Relaxed structures: Fm-3m NbC(100) on Fm-3m KCl(100)

10 cells of NbC(100) on 5 of KCl(100), with [021] along [01-3]; the film is strained by −1.4% and −1.4% in the plane and +0.6% along its normal. The learned potential PET-MAD placed the film on the substrate, for up to three pairs of terminations. DFT then relaxed up to 6 Å on each side of the interface, with the rest of the substrate held and the rest of the film rigid, and the same atoms of each slab alone.

The interface (60 C, 30 Cl, 30 K and 60 Nb atoms), relaxed in r2SCAN+rVV10:
180
Lattice="4.4126 8.8252 0 -8.8252 4.4126 0 0 0 43.2" pbc="T T F"
Cl -0.002 0.002 6.525
Cl -4.415 4.414 6.525
Cl -0.002 4.414 6.525
Cl -4.415 8.827 6.525
Cl -0.002 8.827 6.525
K -2.207 2.208 6.551
K -6.62 6.621 6.551
K -2.207 6.621 6.551
K 2.205 6.621 6.551
K -2.207 11.033 6.551
Cl -2.204 2.209 9.643
K -8.818 4.418 9.643
K -4.405 4.418 9.643
K 0.007 4.418 9.643
Cl -6.617 6.622 9.643
Cl -2.204 6.622 9.643
Cl 2.209 6.622 9.643
K -4.405 8.83 9.643
K 0.007 8.83 9.643
Cl -2.204 11.035 9.643
Cl 0 0 12.767
K -2.206 2.206 12.767
Cl -4.413 4.413 12.767
Cl 0 4.413 12.767
K -6.619 6.619 12.767
K -2.206 6.619 12.767
K 2.206 6.619 12.767
Cl -4.413 8.825 12.767
Cl 0 8.825 12.767
K -2.206 11.031 12.767
K 0 0 15.887
Cl -2.206 2.206 15.887
K -4.413 4.413 15.887
K 0 4.413 15.887
Cl -6.619 6.619 15.887
Cl -2.206 6.619 15.887
Cl 2.206 6.619 15.887
K -4.413 8.825 15.887
K 0 8.825 15.887
Cl -2.206 11.031 15.887
K -2.209 2.201 18.988
Cl -8.8 4.433 19.003
Cl -4.426 4.395 18.994
Cl 0.028 4.383 18.999
K -2.2 6.593 18.979
K 2.209 6.635 18.965
Cl -4.4 8.825 19.017
Cl -0.029 8.842 18.997
K -6.587 6.613 19.057
K -2.221 11.043 19.057
Cl -2.238 6.589 22.024
Cl 2.247 6.624 21.976
K -0.021 0.036 22.113
Cl -2.225 2.202 22.064
K -4.37 4.382 22.107
K 0.027 4.381 22.086
K -4.388 8.829 22.128
K -0.03 8.831 22.087
Cl -6.528 6.506 22.352
Cl -2.226 11.161 22.364
C -4.894 4.228 25.232
C -8.016 4.664 25.247
C 1.256 3.363 25.305
C -1.809 3.792 25.297
C 1.703 6.431 25.349
C -1.367 6.874 25.336
C -4.46 7.33 25.278
C 2.149 9.51 25.306
C -0.924 9.941 25.291
C -4.039 10.389 25.289
Nb -6.239 6.015 25.39
Nb -2.264 11.703 25.387
Nb -0.508 2.025 25.486
Nb -3.567 2.45 25.468
Nb -0.049 5.116 25.527
Nb -3.121 5.556 25.472
Nb 3.453 7.75 25.494
Nb 0.387 8.186 25.526
Nb -2.696 8.621 25.501
Nb -5.799 9.098 25.508
C -6.233 5.992 27.533
C -2.258 11.723 27.532
C -0.5 2.011 27.565
C -3.58 2.469 27.557
Nb 1.27 3.32 27.635
Nb -1.829 3.799 27.64
Nb -4.943 4.229 27.587
Nb -7.956 4.658 27.597
C -0.055 5.097 27.591
C -3.151 5.548 27.559
Nb -4.491 7.29 27.623
C 3.483 7.758 27.57
C 0.386 8.208 27.59
C -2.711 8.634 27.573
C -5.779 9.081 27.577
Nb 2.156 9.512 27.646
Nb -0.936 9.989 27.627
Nb -4.001 10.421 27.628
Nb 1.701 6.422 27.668
Nb -1.369 6.881 27.661
Nb -0.491 2.02 29.812
Nb -3.589 2.458 29.809
C -4.905 4.225 29.85
Nb -0.05 5.11 29.835
Nb -3.141 5.545 29.812
Nb -6.23 5.989 29.804
Nb 3.473 7.758 29.818
Nb 0.384 8.193 29.834
Nb -2.701 8.636 29.816
Nb -5.791 9.082 29.82
Nb -2.262 11.729 29.804
C 1.271 3.342 29.868
C -1.819 3.782 29.868
C -7.999 4.668 29.853
C 1.713 6.434 29.884
C -1.38 6.87 29.88
C -4.466 7.316 29.86
C 2.152 9.523 29.87
C -0.938 9.962 29.864
C -4.026 10.401 29.863
C -0.495 2.019 32.08
C -3.584 2.46 32.08
Nb 1.27 3.343 32.08
Nb -1.819 3.784 32.08
Nb -4.908 4.225 32.08
Nb -7.996 4.667 32.08
C -0.054 5.108 32.08
C -3.143 5.549 32.08
C -6.231 5.99 32.08
Nb 1.711 6.432 32.08
Nb -1.377 6.873 32.08
Nb -4.466 7.314 32.08
C 3.476 7.755 32.08
C 0.388 8.197 32.08
C -2.701 8.638 32.08
C -5.79 9.079 32.08
Nb 2.152 9.521 32.08
Nb -0.936 9.962 32.08
Nb -4.025 10.403 32.08
C -2.26 11.727 32.08
Nb -0.495 2.018 34.282
Nb -3.584 2.459 34.282
C 1.271 3.342 34.338
C -1.818 3.783 34.338
C -4.907 4.224 34.338
C -7.996 4.666 34.338
Nb -0.054 5.107 34.282
Nb -3.143 5.548 34.282
Nb -6.231 5.989 34.282
C 1.712 6.431 34.338
C -1.377 6.872 34.338
C -4.465 7.313 34.338
Nb 3.476 7.755 34.282
Nb 0.388 8.196 34.282
Nb -2.701 8.637 34.282
Nb -5.79 9.078 34.282
C 2.153 9.52 34.338
C -0.935 9.961 34.338
C -4.024 10.402 34.338
Nb -2.26 11.726 34.282
Nb 1.272 3.344 36.416
Nb -1.816 3.785 36.416
Nb -4.905 4.226 36.416
Nb -7.994 4.668 36.416
Nb 1.714 6.433 36.416
Nb -1.375 6.874 36.416
Nb -4.464 7.315 36.416
Nb 2.155 9.521 36.416
Nb -0.934 9.963 36.416
Nb -4.023 10.404 36.416
C -0.492 2.019 36.644
C -3.581 2.46 36.644
C -0.051 5.108 36.644
C -3.14 5.549 36.644
C -6.229 5.99 36.644
C 3.479 7.755 36.644
C 0.39 8.197 36.644
C -2.699 8.638 36.644
C -5.787 9.079 36.644
C -2.257 11.727 36.644

The strained slab of Fm-3m NbC(100) alone (60 C and 60 Nb atoms), relaxed in r2SCAN+rVV10:
120
Lattice="4.4126 8.8252 0 -8.8252 4.4126 0 0 0 25.6" pbc="T T F"
C 1.28 3.346 7.142
C -1.809 3.787 7.142
C -4.898 4.228 7.143
C -7.986 4.67 7.142
C 1.721 6.435 7.143
C -1.367 6.876 7.142
C -4.456 7.317 7.142
C 2.163 9.523 7.142
C -0.926 9.965 7.142
C -4.015 10.406 7.142
Nb -0.485 2.022 7.331
Nb -3.574 2.464 7.331
Nb -0.044 5.111 7.331
Nb -3.132 5.552 7.331
Nb -6.221 5.994 7.331
Nb 3.486 7.759 7.331
Nb 0.398 8.2 7.331
Nb -2.691 8.641 7.331
Nb -5.78 9.083 7.331
Nb -2.25 11.73 7.331
C -0.485 2.022 9.413
C -3.574 2.464 9.413
C -0.043 5.111 9.413
C -3.132 5.552 9.414
C -6.221 5.994 9.414
C 3.486 7.758 9.414
C 0.398 8.2 9.413
C -2.691 8.641 9.413
C -5.78 9.082 9.413
C -2.25 11.73 9.414
Nb 1.28 3.346 9.492
Nb -1.808 3.787 9.492
Nb -4.898 4.229 9.492
Nb -7.986 4.67 9.492
Nb 1.721 6.435 9.492
Nb -1.368 6.876 9.492
Nb -4.456 7.318 9.492
Nb 2.163 9.524 9.492
Nb -0.926 9.965 9.492
Nb -4.015 10.406 9.492
Nb -0.485 2.023 11.669
Nb -3.572 2.463 11.669
C 1.28 3.346 11.721
C -1.809 3.787 11.721
C -4.897 4.229 11.721
C -7.986 4.669 11.721
Nb -0.042 5.111 11.669
Nb -3.133 5.553 11.669
Nb -6.22 5.994 11.669
C 1.722 6.434 11.721
C -1.367 6.876 11.721
C -4.456 7.317 11.721
Nb 3.488 7.759 11.669
Nb 0.397 8.2 11.669
Nb -2.69 8.641 11.668
Nb -5.78 9.082 11.669
C 2.163 9.524 11.721
C -0.926 9.965 11.721
C -4.015 10.407 11.721
Nb -2.25 11.73 11.669
C -0.484 2.022 13.937
C -3.573 2.464 13.937
Nb 1.281 3.346 13.937
Nb -1.808 3.788 13.937
Nb -4.897 4.229 13.937
Nb -7.986 4.67 13.937
C -0.043 5.111 13.937
C -3.132 5.553 13.937
C -6.221 5.994 13.937
Nb 1.722 6.435 13.937
Nb -1.367 6.876 13.937
Nb -4.456 7.318 13.937
C 3.487 7.759 13.937
C 0.398 8.2 13.937
C -2.691 8.641 13.937
C -5.779 9.083 13.937
Nb 2.163 9.524 13.937
Nb -0.926 9.965 13.937
Nb -4.014 10.406 13.937
C -2.249 11.73 13.937
Nb -0.484 2.021 16.139
Nb -3.573 2.463 16.139
Nb -0.043 5.11 16.139
Nb -3.132 5.551 16.139
Nb -6.221 5.993 16.139
Nb 3.487 7.758 16.139
Nb 0.398 8.199 16.139
Nb -2.691 8.64 16.139
Nb -5.779 9.082 16.139
Nb -2.249 11.729 16.139
C 1.281 3.345 16.195
C -1.807 3.787 16.195
C -4.896 4.228 16.195
C -7.985 4.669 16.195
C 1.723 6.434 16.195
C -1.366 6.875 16.195
C -4.455 7.316 16.195
C 2.164 9.523 16.195
C -0.925 9.964 16.195
C -4.014 10.405 16.195
Nb 1.283 3.347 18.273
Nb -1.806 3.788 18.273
Nb -4.895 4.23 18.273
Nb -7.983 4.671 18.273
Nb 1.724 6.436 18.273
Nb -1.364 6.877 18.273
Nb -4.453 7.319 18.273
Nb 2.166 9.525 18.273
Nb -0.923 9.966 18.273
Nb -4.012 10.407 18.273
C -0.482 2.022 18.501
C -3.571 2.463 18.501
C -0.041 5.111 18.501
C -3.129 5.552 18.501
C -6.218 5.994 18.501
C 3.489 7.759 18.501
C 0.401 8.2 18.501
C -2.688 8.641 18.501
C -5.777 9.082 18.501
C -2.247 11.73 18.501
